Relaxed structures from a DFT study of interstitial H in amorphous InGaZnO4 of low density (4.75 g/cm³)

They can include metastable forms and reference structures, such as a clean host or a free molecule. Learned potentials proposed many of the starting structures, and made any amorphous part.

A periodic cell (Ga24HIn24O96Zn24, charge -1), relaxed in HSE06:
169
Lattice="13.9184 0 0 0 13.9184 0 0 0 13.9184" pbc="T T T"
O 6.327 2.165 0.118
O 1.41 6.237 0.177
In 0.043 4.454 0.36
Ga 10.361 10.774 0.383
O 12.214 11.581 0.414
O 9.778 12.585 0.488
O 0.548 0.275 0.598
O 13.277 8.713 0.59
O 5.833 11.809 0.585
In 0.274 10.553 0.721
In 6.021 0.125 0.972
O 11.456 0.755 0.992
O 8.991 2.772 1.066
O 6.507 5.126 1.158
O 10.52 7.159 1.235
In 7.085 10.41 1.315
O 12.864 2.962 1.429
Ga 13.197 1.167 1.573
Zn 7.237 3.377 1.625
O 4.623 7.744 1.697
In 0.538 7.372 1.752
O 7.417 8.485 1.801
In 10.816 2.856 1.941
O 13.382 5.648 1.908
O 2.421 12.404 1.895
Zn 9.746 13.89 1.955
O 1.906 9.05 2.11
O 10.365 10.116 2.135
O 7.75 0.314 2.288
Zn 11.638 5.996 2.414
Zn 11.993 11.492 2.399
In 6.382 6.696 2.5
In 9.341 8.087 2.65
O 13.854 11.109 2.688
Ga 3.579 8.733 2.801
O 5.279 13.278 2.926
O 7.841 11.479 2.967
Ga 3.852 12.162 3.001
O 10.708 4.469 3.181
O 10.698 12.581 3.225
O 13.437 0.565 3.276
O 4.514 10.395 3.284
O 8.294 6.373 3.373
O 10.323 1.386 3.478
O 7.197 3.154 3.532
In 0.831 12.887 3.488
Ga 7.013 13.013 3.53
O 13.841 7.943 3.721
Zn 0.773 9.624 3.696
Ga 9.527 11.076 3.696
O 10.874 7.011 4.02
O 5.564 5.657 4.121
In 8.408 1.669 4.195
Ga 9.696 5.55 4.244
O 9.07 9.318 4.28
O 3.592 8.091 4.523
O 2.718 12.641 4.462
In 11.757 13.886 4.546
Zn 12.24 8.09 4.704
Ga 5.255 9.898 4.968
O 13.35 12.551 5.037
O 7.528 13.88 5.019
In 6.987 4.419 5.151
O 6.319 8.394 5.246
O 1.332 10.23 5.449
O 9.937 11.478 5.452
O 6.786 10.867 5.559
O 8.99 4.857 5.746
Ga 7.902 9.291 5.664
In 5.049 6.755 5.77
O 12.135 9.502 5.938
Ga 2.642 11.541 5.894
Zn 13.413 11.003 6.148
O 7.773 2.439 6.163
O 3.999 10.342 6.197
O 10.803 0.384 6.291
In 2.557 8.663 6.281
Ga 10.593 10.182 6.59
O 6.258 5.419 6.807
Zn 9.733 12.824 6.855
In 6.983 0.676 6.975
O 5.351 13.041 6.968
O 9.059 9.227 7.086
O 3.744 7.293 7.225
Ga 6.642 11.75 7.174
In 9.427 3.42 7.275
O 2.323 12.143 7.569
O 8.005 12.898 7.637
Zn 11.001 1.283 7.984
O 13.653 11.222 8.017
Zn 3.847 13.175 8.034
O 10.604 11.364 8.08
O 1.944 9.093 8.213
O 6.89 10.482 8.491
Zn 6.67 5.314 8.642
Ga 1.393 10.797 8.581
O 6 1.25 8.669
Zn 8.871 10.382 8.723
Zn 12.316 12.243 8.945
Zn 3.604 8.233 8.981
O 12.28 0.298 9.08
O 7.902 3.647 9.082
O 9.395 1.148 9.168
O 5.251 4.179 9.461
Ga 6.367 2.759 9.621
H 9.446 0.382 9.75
O 3.586 13.896 9.756
O 4.274 9.834 9.951
Zn 5.62 0.038 10.137
O 7.231 6.553 10.095
Ga 5.943 10.507 10.052
Zn 9.577 2.855 10.246
O 4.416 6.969 10.212
Zn 2.352 1.343 10.345
O 0.558 2.126 10.276
Ga 12.721 1.449 10.419
O 1.74 11.073 10.363
O 9.9 4.943 10.516
O 9.496 9.993 10.484
O 11.63 2.903 10.568
O 12.525 11.301 10.695
In 3.982 4.981 10.811
O 6.096 12.202 10.754
Zn 2.687 12.634 10.935
O 2.009 5.62 10.953
Ga 5.927 7.524 11.023
O 3.125 2.912 11.179
Ga 8.428 5.718 11.188
O 6.67 9.216 11.235
Ga 10.878 10.92 11.238
O 5.961 1.763 11.256
In 1.135 3.793 11.381
Zn 0.217 10.667 11.504
In 11.649 4.774 11.554
Zn 3.21 10.051 11.589
O 0.007 8.684 11.795
O 10.237 12.549 11.815
O 1.933 0.215 12.045
O 8.934 2.063 11.979
O 12.845 0.648 12.13
In 8.596 9.051 12.066
O 13.546 4.946 12.234
In 1.372 7.142 12.233
O 7.602 4.572 12.38
O 11.629 6.947 12.357
O 3.702 11.809 12.41
Ga 7.324 1.545 12.539
O 8.832 7.074 12.488
O 2.942 8.469 12.62
Zn 5.582 12.18 12.627
In 4.411 2.314 12.809
O 4.64 4.392 12.753
O 5.74 6.981 12.797
O 10.957 9.713 12.786
Ga 0.556 1.115 12.879
Ga 12.433 8.471 12.86
Zn 8.595 12.528 12.866
O 7.097 13.669 12.984
O 1.117 11.449 13.111
Zn 9.122 3.529 13.24
O 1.055 2.853 13.281
Ga 6.17 5.244 13.315
In 11.552 13.37 13.281
O 10.646 4.677 13.443
Ga 10.278 6.486 13.521
O 8.493 10.466 13.587
Zn 4.227 7.737 13.765
In 2.523 12.985 13.81
O 4.148 0.524 13.895
